Relaxed structures from a DFT study of the reaction As (second layer) + Si (top layer) → As (top layer) + Si (second layer) (direct exchange between the top two layers; the two bonded atoms swap places directly, with no adatom or vacancy to help) on clean Si(001)-2×1, strained by +3.0% in its plane

They can include metastable forms and reference structures, such as a clean host or a free molecule. Learned potentials proposed many of the starting structures, and made any amorphous part.

A slab (AsH32Si111, net moment 3 μB), relaxed in r2SCAN+rVV10 with the first 64 atoms held:
144
Lattice="15.836 0 0 0 15.836 0 0 0 22.5" pbc="T T F"
H 1.98 0.826 6
H 5.939 0.826 6
H 9.898 0.826 6
H 13.857 0.826 6
H 1.98 3.134 6
H 5.939 3.134 6
H 9.898 3.134 6
H 13.857 3.134 6
H 1.98 4.785 6
H 5.939 4.785 6
H 9.898 4.785 6
H 13.857 4.785 6
H 1.98 7.093 6
H 5.939 7.093 6
H 9.898 7.093 6
H 13.857 7.093 6
H 1.98 8.743 6
H 5.939 8.743 6
H 9.898 8.743 6
H 13.857 8.743 6
H 1.98 11.052 6
H 5.939 11.052 6
H 9.898 11.052 6
H 13.857 11.052 6
H 1.98 12.703 6
H 5.939 12.703 6
H 9.898 12.703 6
H 13.857 12.703 6
H 1.98 15.011 6
H 5.939 15.011 6
H 9.898 15.011 6
H 13.857 15.011 6
Si 1.98 1.98 6.943
Si 5.939 1.98 6.943
Si 9.898 1.98 6.943
Si 13.857 1.98 6.943
Si 1.98 5.939 6.943
Si 5.939 5.939 6.943
Si 9.898 5.939 6.943
Si 13.857 5.939 6.943
Si 1.98 9.898 6.943
Si 5.939 9.898 6.943
Si 9.898 9.898 6.943
Si 13.857 9.898 6.943
Si 1.98 13.857 6.943
Si 5.939 13.857 6.943
Si 9.898 13.857 6.943
Si 13.857 13.857 6.943
Si 0 1.98 8.273
Si 3.959 1.98 8.273
Si 7.918 1.98 8.273
Si 11.877 1.98 8.273
Si 0 5.939 8.273
Si 3.959 5.939 8.273
Si 7.918 5.939 8.273
Si 11.877 5.939 8.273
Si 0 9.898 8.273
Si 3.959 9.898 8.273
Si 7.918 9.898 8.273
Si 11.877 9.898 8.273
Si 0 13.857 8.273
Si 3.959 13.857 8.273
Si 7.918 13.857 8.273
Si 11.877 13.857 8.273
Si 7.908 0.002 9.602
Si 11.925 0.002 9.596
Si 3.972 3.96 9.6
Si 7.871 3.959 9.593
Si 11.899 3.959 9.602
Si 15.786 3.959 9.596
Si 3.998 7.922 9.597
Si 7.904 7.917 9.595
Si 11.92 7.913 9.6
Si 15.819 7.92 9.604
Si 3.975 11.879 9.6
Si 7.867 11.877 9.597
Si 11.889 11.876 9.602
Si 15.787 11.877 9.599
Si 4.01 15.833 9.604
Si 15.824 15.833 9.605
Si 9.873 3.928 10.828
Si 1.954 3.959 10.831
Si 1.999 7.924 10.849
Si 9.912 7.923 10.845
Si 1.957 11.88 10.834
Si 9.869 11.883 10.835
Si 2.006 15.834 10.848
Si 9.926 15.834 10.838
Si 5.968 0.007 11.023
Si 13.876 0.006 11.018
Si 5.923 3.94 11.017
Si 13.84 3.952 11.027
Si 5.961 7.939 11.005
Si 13.871 7.908 11.019
Si 5.918 11.889 11.021
Si 13.834 11.877 11.024
Si 1.984 1.984 12.119
Si 9.908 1.967 12.13
Si 1.982 5.936 12.114
Si 9.955 5.912 12.071
Si 1.989 9.917 12.13
Si 9.894 9.907 12.123
Si 1.994 13.842 12.133
Si 9.897 13.857 12.116
Si 5.887 5.948 12.346
Si 5.952 1.977 12.418
Si 13.862 1.977 12.411
Si 13.864 5.93 12.403
Si 5.939 9.908 12.393
Si 13.825 9.887 12.39
Si 5.961 13.868 12.405
Si 13.826 13.864 12.392
Si 3.847 1.89 13.617
Si 11.771 1.874 13.624
Si 0.126 2.084 13.62
Si 8.051 2.079 13.627
Si 0.126 5.833 13.621
As 8.055 5.88 13.584
Si 3.835 6.032 13.632
Si 11.765 5.997 13.614
Si 3.858 9.805 13.612
Si 11.745 9.801 13.627
Si 0.08 9.905 13.595
Si 8.017 10.045 13.614
Si 0.081 13.849 13.594
Si 8.05 13.782 13.622
Si 3.87 13.957 13.612
Si 11.746 13.953 13.624
Si 8.984 8.009 14.206
Si 1.026 0.032 14.31
Si 8.939 0.017 14.294
Si 10.898 3.93 14.31
Si 2.959 3.954 14.304
Si 1.026 7.886 14.311
Si 10.872 11.879 14.296
Si 3.159 11.883 14.412
Si 0.816 11.879 14.676
Si 3.256 0.002 14.969
Si 11.162 -0.001 14.996
Si 0.736 3.958 14.978
Si 3.255 7.926 14.983
Si 11.169 7.891 14.983
Si 8.646 11.9 14.991
Si 8.649 3.933 15.082

A slab (AsH32Si111, net moment 3 μB), relaxed in r2SCAN+rVV10 with the first 64 atoms held:
144
Lattice="15.836 0 0 0 15.836 0 0 0 22.5" pbc="T T F"
H 1.98 0.826 6
H 5.939 0.826 6
H 9.898 0.826 6
H 13.857 0.826 6
H 1.98 3.134 6
H 5.939 3.134 6
H 9.898 3.134 6
H 13.857 3.134 6
H 1.98 4.785 6
H 5.939 4.785 6
H 9.898 4.785 6
H 13.857 4.785 6
H 1.98 7.093 6
H 5.939 7.093 6
H 9.898 7.093 6
H 13.857 7.093 6
H 1.98 8.743 6
H 5.939 8.743 6
H 9.898 8.743 6
H 13.857 8.743 6
H 1.98 11.052 6
H 5.939 11.052 6
H 9.898 11.052 6
H 13.857 11.052 6
H 1.98 12.703 6
H 5.939 12.703 6
H 9.898 12.703 6
H 13.857 12.703 6
H 1.98 15.011 6
H 5.939 15.011 6
H 9.898 15.011 6
H 13.857 15.011 6
Si 1.98 1.98 6.943
Si 5.939 1.98 6.943
Si 9.898 1.98 6.943
Si 13.857 1.98 6.943
Si 1.98 5.939 6.943
Si 5.939 5.939 6.943
Si 9.898 5.939 6.943
Si 13.857 5.939 6.943
Si 1.98 9.898 6.943
Si 5.939 9.898 6.943
Si 9.898 9.898 6.943
Si 13.857 9.898 6.943
Si 1.98 13.857 6.943
Si 5.939 13.857 6.943
Si 9.898 13.857 6.943
Si 13.857 13.857 6.943
Si 0 1.98 8.273
Si 3.959 1.98 8.273
Si 7.918 1.98 8.273
Si 11.877 1.98 8.273
Si 0 5.939 8.273
Si 3.959 5.939 8.273
Si 7.918 5.939 8.273
Si 11.877 5.939 8.273
Si 0 9.898 8.273
Si 3.959 9.898 8.273
Si 7.918 9.898 8.273
Si 11.877 9.898 8.273
Si 0 13.857 8.273
Si 3.959 13.857 8.273
Si 7.918 13.857 8.273
Si 11.877 13.857 8.273
Si 7.867 0 9.597
Si 11.888 0.001 9.602
Si 15.787 0 9.599
Si 3.997 3.955 9.597
Si 7.905 3.96 9.595
Si 11.919 3.963 9.6
Si 15.818 3.957 9.604
Si 3.971 7.917 9.601
Si 7.871 7.919 9.593
Si 11.899 7.918 9.602
Si 15.787 7.918 9.597
Si 4.01 11.88 9.604
Si 7.908 11.875 9.602
Si 11.925 11.875 9.596
Si 15.824 11.88 9.605
Si 3.975 15.834 9.6
Si 1.999 3.954 10.849
Si 9.911 3.954 10.845
Si 1.955 7.919 10.834
Si 9.873 7.948 10.828
Si 2.006 11.88 10.849
Si 9.927 11.878 10.837
Si 1.957 15.834 10.833
Si 9.869 15.83 10.834
Si 13.833 0 11.024
Si 5.962 3.939 11.004
Si 13.87 3.969 11.019
Si 5.923 7.936 11.017
Si 13.84 7.925 11.027
Si 5.968 11.869 11.023
Si 13.875 11.871 11.017
Si 5.918 15.823 11.021
Si 1.99 1.96 12.128
Si 9.894 1.97 12.122
Si 1.982 5.941 12.116
Si 9.955 5.964 12.072
Si 1.984 9.895 12.121
Si 9.908 9.91 12.13
Si 1.995 13.873 12.133
Si 9.897 13.856 12.116
Si 5.887 5.929 12.345
Si 5.94 1.97 12.392
Si 13.823 1.99 12.39
Si 13.863 5.946 12.402
Si 5.951 9.9 12.419
Si 13.861 9.901 12.411
Si 5.962 13.844 12.404
Si 13.824 13.848 12.392
Si 8.017 1.831 13.614
Si 0.08 1.975 13.593
Si 3.859 2.077 13.612
Si 11.744 2.076 13.628
Si 3.836 5.844 13.632
Si 11.764 5.88 13.615
Si 0.125 6.042 13.621
As 8.054 5.996 13.584
Si 0.125 9.793 13.62
Si 8.051 9.798 13.627
Si 3.847 9.987 13.617
Si 11.77 10.004 13.625
Si 3.872 13.75 13.613
Si 11.745 13.76 13.625
Si 0.08 13.858 13.592
Si 8.05 13.93 13.622
Si 8.984 3.866 14.206
Si 1.028 3.991 14.31
Si 2.961 7.923 14.299
Si 10.898 7.948 14.311
Si 1.03 11.842 14.309
Si 8.939 11.859 14.295
Si 10.87 15.834 14.295
Si 3.158 15.829 14.388
Si 0.819 15.833 14.66
Si 3.257 3.953 14.991
Si 11.168 3.986 14.984
Si 0.738 7.918 14.974
Si 3.258 11.872 14.977
Si 11.162 11.878 14.997
Si 8.644 15.811 14.993
Si 8.649 7.944 15.082

A slab (AsH32Si111, net moment 1 μB), relaxed in r2SCAN+rVV10 with the first 64 atoms held:
144
Lattice="15.836 0 0 0 15.836 0 0 0 22.5" pbc="T T F"
H 1.98 0.826 6
H 5.939 0.826 6
H 9.898 0.826 6
H 13.857 0.826 6
H 1.98 3.134 6
H 5.939 3.134 6
H 9.898 3.134 6
H 13.857 3.134 6
H 1.98 4.785 6
H 5.939 4.785 6
H 9.898 4.785 6
H 13.857 4.785 6
H 1.98 7.093 6
H 5.939 7.093 6
H 9.898 7.093 6
H 13.857 7.093 6
H 1.98 8.743 6
H 5.939 8.743 6
H 9.898 8.743 6
H 13.857 8.743 6
H 1.98 11.052 6
H 5.939 11.052 6
H 9.898 11.052 6
H 13.857 11.052 6
H 1.98 12.703 6
H 5.939 12.703 6
H 9.898 12.703 6
H 13.857 12.703 6
H 1.98 15.011 6
H 5.939 15.011 6
H 9.898 15.011 6
H 13.857 15.011 6
Si 1.98 1.98 6.943
Si 5.939 1.98 6.943
Si 9.898 1.98 6.943
Si 13.857 1.98 6.943
Si 1.98 5.939 6.943
Si 5.939 5.939 6.943
Si 9.898 5.939 6.943
Si 13.857 5.939 6.943
Si 1.98 9.898 6.943
Si 5.939 9.898 6.943
Si 9.898 9.898 6.943
Si 13.857 9.898 6.943
Si 1.98 13.857 6.943
Si 5.939 13.857 6.943
Si 9.898 13.857 6.943
Si 13.857 13.857 6.943
Si 0 1.98 8.273
Si 3.959 1.98 8.273
Si 7.918 1.98 8.273
Si 11.877 1.98 8.273
Si 0 5.939 8.273
Si 3.959 5.939 8.273
Si 7.918 5.939 8.273
Si 11.877 5.939 8.273
Si 0 9.898 8.273
Si 3.959 9.898 8.273
Si 7.918 9.898 8.273
Si 11.877 9.898 8.273
Si 0 13.857 8.273
Si 3.959 13.857 8.273
Si 7.918 13.857 8.273
Si 11.877 13.857 8.273
Si 4.008 0 9.601
Si 7.902 0.001 9.599
Si 11.929 0.002 9.595
Si 15.821 0.002 9.604
Si 3.978 3.961 9.605
Si 7.867 3.961 9.6
Si 11.89 3.958 9.604
Si 15.78 3.958 9.596
Si 4.006 7.918 9.599
Si 7.895 7.917 9.593
Si 11.929 7.916 9.589
Si 15.824 7.916 9.602
Si 3.981 11.875 9.604
Si 7.867 11.875 9.602
Si 11.892 11.878 9.602
Si 15.795 11.878 9.602
Si 2.003 0.01 10.84
Si 9.924 0.002 10.822
Si 1.949 3.959 10.822
Si 9.872 3.96 10.836
Si 2.004 7.908 10.841
Si 9.92 7.915 10.807
Si 1.966 11.877 10.84
Si 9.874 11.875 10.837
Si 5.962 0.005 11.026
Si 13.875 0.011 11.026
Si 5.923 3.966 11.035
Si 13.831 3.954 11.029
Si 5.956 7.914 11.023
Si 13.874 7.908 11.017
Si 5.923 11.871 11.04
Si 13.838 11.882 11.023
Si 1.973 1.99 12.115
Si 9.896 1.975 12.114
Si 1.977 5.928 12.115
Si 9.881 5.95 12.095
Si 2.002 9.898 12.121
Si 9.882 9.882 12.093
Si 1.998 13.856 12.12
Si 9.897 13.862 12.109
Si 5.937 1.984 12.411
Si 13.854 1.981 12.427
Si 5.949 5.947 12.421
Si 13.87 5.936 12.409
Si 5.955 9.878 12.419
Si 13.849 9.888 12.386
Si 5.943 13.864 12.409
Si 13.833 13.867 12.405
Si 3.836 1.906 13.617
Si 11.746 1.874 13.631
Si 0.121 2.103 13.637
Si 8.034 2.077 13.621
Si 0.126 5.814 13.637
Si 8.074 5.937 13.594
Si 3.841 6.016 13.619
Si 11.752 5.968 13.588
Si 3.854 9.791 13.619
Si 0.107 9.909 13.589
Si 8.077 9.894 13.593
Si 11.747 9.86 13.589
Si 0.103 13.848 13.588
Si 8.038 13.767 13.616
Si 3.85 13.961 13.617
Si 11.74 13.97 13.63
Si 8.922 0.004 14.34
Si 1.03 0.052 14.311
Si 10.841 3.934 14.323
Si 2.938 3.962 14.324
Si 1.03 7.867 14.311
Si 10.846 11.902 14.316
Si 3.148 11.876 14.434
Si 0.858 11.879 14.642
Si 10.959 7.913 14.692
Si 8.622 4.003 14.898
Si 8.628 11.835 14.883
Si 3.251 0.017 14.956
Si 11.148 0.004 14.992
Si 0.709 3.958 15.036
Si 3.248 7.902 14.958
As 8.549 7.916 14.96

A slab (AsH32Si111, net moment 1 μB), relaxed in r2SCAN+rVV10 with the first 64 atoms held:
144
Lattice="15.836 0 0 0 15.836 0 0 0 22.5" pbc="T T F"
H 1.98 0.826 6
H 5.939 0.826 6
H 9.898 0.826 6
H 13.857 0.826 6
H 1.98 3.134 6
H 5.939 3.134 6
H 9.898 3.134 6
H 13.857 3.134 6
H 1.98 4.785 6
H 5.939 4.785 6
H 9.898 4.785 6
H 13.857 4.785 6
H 1.98 7.093 6
H 5.939 7.093 6
H 9.898 7.093 6
H 13.857 7.093 6
H 1.98 8.743 6
H 5.939 8.743 6
H 9.898 8.743 6
H 13.857 8.743 6
H 1.98 11.052 6
H 5.939 11.052 6
H 9.898 11.052 6
H 13.857 11.052 6
H 1.98 12.703 6
H 5.939 12.703 6
H 9.898 12.703 6
H 13.857 12.703 6
H 1.98 15.011 6
H 5.939 15.011 6
H 9.898 15.011 6
H 13.857 15.011 6
Si 1.98 1.98 6.943
Si 5.939 1.98 6.943
Si 9.898 1.98 6.943
Si 13.857 1.98 6.943
Si 1.98 5.939 6.943
Si 5.939 5.939 6.943
Si 9.898 5.939 6.943
Si 13.857 5.939 6.943
Si 1.98 9.898 6.943
Si 5.939 9.898 6.943
Si 9.898 9.898 6.943
Si 13.857 9.898 6.943
Si 1.98 13.857 6.943
Si 5.939 13.857 6.943
Si 9.898 13.857 6.943
Si 13.857 13.857 6.943
Si 0 1.98 8.273
Si 3.959 1.98 8.273
Si 7.918 1.98 8.273
Si 11.877 1.98 8.273
Si 0 5.939 8.273
Si 3.959 5.939 8.273
Si 7.918 5.939 8.273
Si 11.877 5.939 8.273
Si 0 9.898 8.273
Si 3.959 9.898 8.273
Si 7.918 9.898 8.273
Si 11.877 9.898 8.273
Si 0 13.857 8.273
Si 3.959 13.857 8.273
Si 7.918 13.857 8.273
Si 11.877 13.857 8.273
Si 4.009 0 9.602
Si 7.903 0.002 9.601
Si 11.924 0.003 9.6
Si 15.821 0.002 9.603
Si 3.97 3.959 9.599
Si 7.868 3.959 9.592
Si 11.902 3.959 9.595
Si 15.78 3.959 9.595
Si 4.009 7.918 9.602
Si 7.903 7.916 9.601
Si 11.925 7.915 9.599
Si 15.821 7.916 9.603
Si 3.977 11.877 9.602
Si 7.865 11.877 9.6
Si 11.89 11.877 9.603
Si 15.792 11.877 9.601
Si 2.003 0.008 10.84
Si 1.947 3.959 10.824
Si 9.879 3.959 10.81
Si 2.004 7.909 10.839
Si 9.92 7.925 10.837
Si 1.962 11.876 10.838
Si 9.869 11.877 10.833
Si 9.92 15.83 10.838
Si 5.965 0.001 11.028
Si 13.876 0.007 11.024
Si 5.917 3.959 11.017
Si 13.836 3.958 11.029
Si 5.965 7.916 11.027
Si 13.876 7.91 11.024
Si 5.917 11.877 11.032
Si 13.837 11.877 11.024
Si 1.977 1.989 12.113
Si 9.916 1.989 12.09
Si 1.976 5.929 12.113
Si 9.915 5.931 12.088
Si 1.999 9.898 12.12
Si 9.895 9.903 12.121
Si 1.998 13.854 12.12
Si 9.892 13.852 12.12
Si 5.935 1.989 12.403
Si 13.864 1.985 12.415
Si 5.933 5.929 12.403
Si 13.864 5.932 12.415
Si 5.949 9.891 12.413
Si 13.836 9.891 12.398
Si 5.95 13.862 12.414
Si 13.834 13.862 12.399
Si 3.838 1.904 13.619
Si 11.752 1.874 13.607
Si 8.061 2.036 13.566
Si 0.126 2.102 13.635
Si 0.126 5.818 13.636
Si 8.059 5.882 13.564
Si 3.837 6.016 13.62
Si 11.751 6.038 13.605
Si 3.852 9.794 13.617
Si 11.749 9.808 13.625
Si 0.102 9.907 13.588
Si 8.042 9.995 13.629
Si 0.101 13.845 13.587
Si 8.042 13.758 13.63
Si 11.746 13.945 13.624
Si 3.852 13.958 13.617
Si 1.033 0.049 14.308
Si 2.937 3.96 14.321
Si 10.989 3.957 14.347
Si 1.035 7.869 14.311
Si 8.939 7.933 14.311
Si 10.869 11.876 14.309
Si 8.939 15.82 14.314
Si 3.149 11.876 14.437
Si 0.856 11.876 14.64
Si 3.253 0.013 14.958
Si 11.161 -0.001 14.98
Si 0.711 3.959 15.033
As 8.663 3.96 14.965
Si 3.255 7.905 14.965
Si 11.161 7.917 14.976
Si 8.644 11.876 14.987

A slab (AsH32Si111, net moment 1 μB), relaxed in r2SCAN+rVV10 with the first 64 atoms held:
144
Lattice="15.836 0 0 0 15.836 0 0 0 22.5" pbc="T T F"
H 1.98 0.826 6
H 5.939 0.826 6
H 9.898 0.826 6
H 13.857 0.826 6
H 1.98 3.134 6
H 5.939 3.134 6
H 9.898 3.134 6
H 13.857 3.134 6
H 1.98 4.785 6
H 5.939 4.785 6
H 9.898 4.785 6
H 13.857 4.785 6
H 1.98 7.093 6
H 5.939 7.093 6
H 9.898 7.093 6
H 13.857 7.093 6
H 1.98 8.743 6
H 5.939 8.743 6
H 9.898 8.743 6
H 13.857 8.743 6
H 1.98 11.052 6
H 5.939 11.052 6
H 9.898 11.052 6
H 13.857 11.052 6
H 1.98 12.703 6
H 5.939 12.703 6
H 9.898 12.703 6
H 13.857 12.703 6
H 1.98 15.011 6
H 5.939 15.011 6
H 9.898 15.011 6
H 13.857 15.011 6
Si 1.98 1.98 6.943
Si 5.939 1.98 6.943
Si 9.898 1.98 6.943
Si 13.857 1.98 6.943
Si 1.98 5.939 6.943
Si 5.939 5.939 6.943
Si 9.898 5.939 6.943
Si 13.857 5.939 6.943
Si 1.98 9.898 6.943
Si 5.939 9.898 6.943
Si 9.898 9.898 6.943
Si 13.857 9.898 6.943
Si 1.98 13.857 6.943
Si 5.939 13.857 6.943
Si 9.898 13.857 6.943
Si 13.857 13.857 6.943
Si 0 1.98 8.273
Si 3.959 1.98 8.273
Si 7.918 1.98 8.273
Si 11.877 1.98 8.273
Si 0 5.939 8.273
Si 3.959 5.939 8.273
Si 7.918 5.939 8.273
Si 11.877 5.939 8.273
Si 0 9.898 8.273
Si 3.959 9.898 8.273
Si 7.918 9.898 8.273
Si 11.877 9.898 8.273
Si 0 13.857 8.273
Si 3.959 13.857 8.273
Si 7.918 13.857 8.273
Si 11.877 13.857 8.273
Si 4.011 0.001 9.602
Si 7.908 0.002 9.604
Si 11.927 0.002 9.598
Si 15.823 0.001 9.602
Si 3.971 3.96 9.601
Si 7.872 3.959 9.593
Si 11.898 3.959 9.602
Si 15.781 3.959 9.594
Si 4 7.919 9.595
Si 7.905 7.917 9.596
Si 11.922 7.913 9.602
Si 15.818 7.916 9.6
Si 3.973 11.879 9.6
Si 7.865 11.877 9.6
Si 11.89 11.876 9.604
Si 15.79 11.877 9.601
Si 2.006 0.009 10.84
Si 9.873 3.928 10.828
Si 1.949 3.959 10.824
Si 2 7.911 10.837
Si 9.913 7.924 10.846
Si 1.959 11.879 10.839
Si 9.869 11.883 10.835
Si 9.927 15.834 10.839
Si 5.966 0.007 11.026
Si 13.879 0.006 11.022
Si 5.923 3.941 11.017
Si 13.839 3.952 11.028
Si 5.96 7.939 11.007
Si 13.874 7.907 11.023
Si 5.913 11.889 11.026
Si 13.837 11.877 11.026
Si 1.981 1.988 12.114
Si 9.908 1.967 12.131
Si 1.981 5.933 12.109
Si 9.955 5.913 12.071
Si 1.994 9.9 12.117
Si 9.895 9.907 12.124
Si 1.997 13.856 12.123
Si 9.898 13.856 12.117
Si 5.889 5.947 12.347
Si 5.954 1.979 12.419
Si 13.864 1.979 12.415
Si 13.865 5.929 12.407
Si 5.932 9.905 12.399
Si 13.833 9.887 12.395
Si 5.954 13.87 12.412
Si 13.832 13.863 12.398
Si 3.846 1.904 13.614
Si 11.771 1.871 13.627
Si 0.126 2.098 13.629
Si 8.052 2.081 13.63
Si 0.127 5.821 13.631
As 8.056 5.88 13.586
Si 3.834 6.026 13.632
Si 11.764 5.995 13.616
Si 3.843 9.795 13.614
Si 11.748 9.8 13.629
Si 0.1 9.904 13.586
Si 8.015 10.045 13.614
Si 0.098 13.847 13.587
Si 8.049 13.785 13.622
Si 3.855 13.96 13.614
Si 11.748 13.952 13.626
Si 8.986 8.012 14.206
Si 1.032 0.049 14.309
Si 8.941 0.019 14.297
Si 10.898 3.928 14.314
Si 2.947 3.959 14.32
Si 1.044 7.868 14.306
Si 10.874 11.878 14.3
Si 3.151 11.88 14.439
Si 0.86 11.876 14.63
Si 3.254 0.016 14.951
Si 0.719 3.959 15.014
Si 3.263 7.913 14.987
Si 11.17 7.891 14.986
Si 8.647 11.902 14.988
Si 11.164 15.833 15.002
Si 8.648 3.935 15.086
